Relaxed structures: In0.1875Al0.8125As/In0.0625Al0.0625Ga0.875Sb on In0.625Al0.375As(001)

Each layer is strained to the substrate's lattice, and an alloy is one quasirandom cell.

Bulk In0.0625Al0.0625Ga0.875Sb, strained in its (001) plane (1 Al, 14 Ga, 1 In and 16 Sb atoms), relaxed in r2SCAN+rVV10:
32
Lattice="8.3835 0 0 0 8.3835 0 0 0 12.6601" pbc="T T T"
Ga 0.022 4.208 0.762
Ga 4.169 4.205 0.766
Al 0.022 8.374 0.767
Ga 4.167 8.37 0.77
Sb 6.288 4.272 2.287
Sb 6.28 8.297 2.297
Sb 2.102 0.004 2.392
Sb 2.095 4.191 2.379
Ga 2.099 2.1 3.97
In 6.286 2.096 3.958
Ga 2.099 6.285 3.962
Ga 6.285 6.282 3.954
Sb 4.194 6.285 5.538
Sb 8.381 6.287 5.535
Sb 0.081 2.095 5.625
Sb 4.112 2.096 5.628
Ga 0.014 4.213 7.146
Ga 4.179 4.213 7.145
Ga 0.014 8.361 7.147
Ga 4.179 8.36 7.147
Sb 2.099 4.206 8.722
Sb 6.285 4.194 8.703
Sb 2.096 8.368 8.727
Sb 6.288 8.381 8.707
Ga 2.099 2.099 10.28
Ga 6.284 2.099 10.282
Ga 2.099 6.284 10.281
Ga 6.284 6.285 10.284
Sb 0.014 6.285 11.835
Sb 4.176 6.288 11.846
Sb 0.003 2.106 11.855
Sb 4.189 2.095 11.867

A superlattice of the two layers (22 Al, 24 As, 20 Ga, 6 In and 24 Sb atoms), relaxed in r2SCAN:
96
Lattice="8.3835 0 0 0 8.3835 0 0 0 35.6506" pbc="T T T"
Al 0.016 4.219 0.738
Al 4.178 4.215 0.693
In 0.013 8.354 0.709
Al 4.175 8.355 0.699
As 2.122 4.216 2.1
As 6.264 4.199 2.067
As 6.174 8.377 2.141
As 2.208 8.361 2.175
Al 6.236 2.107 3.447
Al 2.148 2.108 3.455
Al 2.148 6.276 3.496
Al 6.235 6.276 3.462
As 8.382 2.094 4.683
As 8.376 6.288 4.703
As 4.194 2.106 4.89
As 4.2 6.277 4.91
Al 4.195 0.003 6.272
In 8.381 0.004 6.263
Al 4.195 4.188 6.263
In 8.381 4.187 6.261
As 2.195 0.001 7.733
As 6.189 0.002 7.736
As 2.207 4.19 7.711
As 6.177 4.189 7.714
Al 2.147 2.109 9.061
Al 6.238 2.109 9.059
Al 2.146 6.274 9.06
Al 6.238 6.274 9.059
As 8.382 2.191 10.315
As 8.383 6.192 10.319
As 4.195 2.094 10.478
As 4.194 6.289 10.481
Al 4.196 0.003 11.836
In 8.379 0.003 11.785
Al 4.196 4.189 11.825
Al 8.38 4.188 11.771
As 2.085 4.183 13.15
As 6.298 4.189 13.17
As 2.183 0.009 13.251
As 6.2 0.003 13.27
Al 2.107 6.264 14.516
Al 2.107 2.12 14.554
Al 6.277 2.119 14.567
Al 6.276 6.265 14.557
As 0.006 2.107 15.896
As 4.185 2.116 15.923
As 0.023 6.283 15.86
As 4.167 6.265 15.888
Al 0.023 8.371 17.223
Ga 0.025 4.212 17.263
Ga 4.167 4.207 17.289
Ga 4.164 8.365 17.26
Sb 6.294 4.272 18.79
Sb 6.29 8.296 18.77
Sb 2.088 0.002 18.872
Sb 2.09 4.191 18.888
In 6.29 2.086 20.442
Ga 6.288 6.29 20.436
Ga 2.096 2.092 20.459
Ga 2.095 6.293 20.45
Sb 4.195 6.288 22.021
Sb 8.38 6.29 22.024
Sb 0.081 2.093 22.116
Sb 4.113 2.095 22.112
Ga 0.013 4.215 23.633
Ga 4.18 4.215 23.629
Ga 0.013 8.36 23.635
Ga 4.179 8.361 23.634
Sb 2.099 4.207 25.209
Sb 6.285 4.195 25.192
Sb 2.095 8.368 25.211
Sb 6.289 8.381 25.193
Ga 2.097 2.096 26.766
Ga 6.286 2.097 26.769
Ga 2.096 6.287 26.77
Ga 6.286 6.288 26.772
Sb 0.003 2.105 28.346
Sb 4.189 2.085 28.348
Sb 0.014 6.289 28.33
Sb 4.177 6.299 28.33
Ga 0.023 4.209 29.915
Ga 4.169 4.204 29.885
Al 0.02 8.377 29.926
Ga 4.166 8.37 29.933
Sb 6.272 4.266 31.417
Sb 2.114 4.191 31.507
Sb 6.282 8.3 31.462
Sb 2.098 0.006 31.554
Ga 2.12 2.117 33.117
In 6.268 2.11 33.117
Ga 2.113 6.272 33.104
Ga 6.266 6.265 33.093
Sb 8.378 6.193 34.638
Sb 0.09 2.19 34.743
Sb 4.192 6.284 34.703
Sb 4.106 2.092 34.807
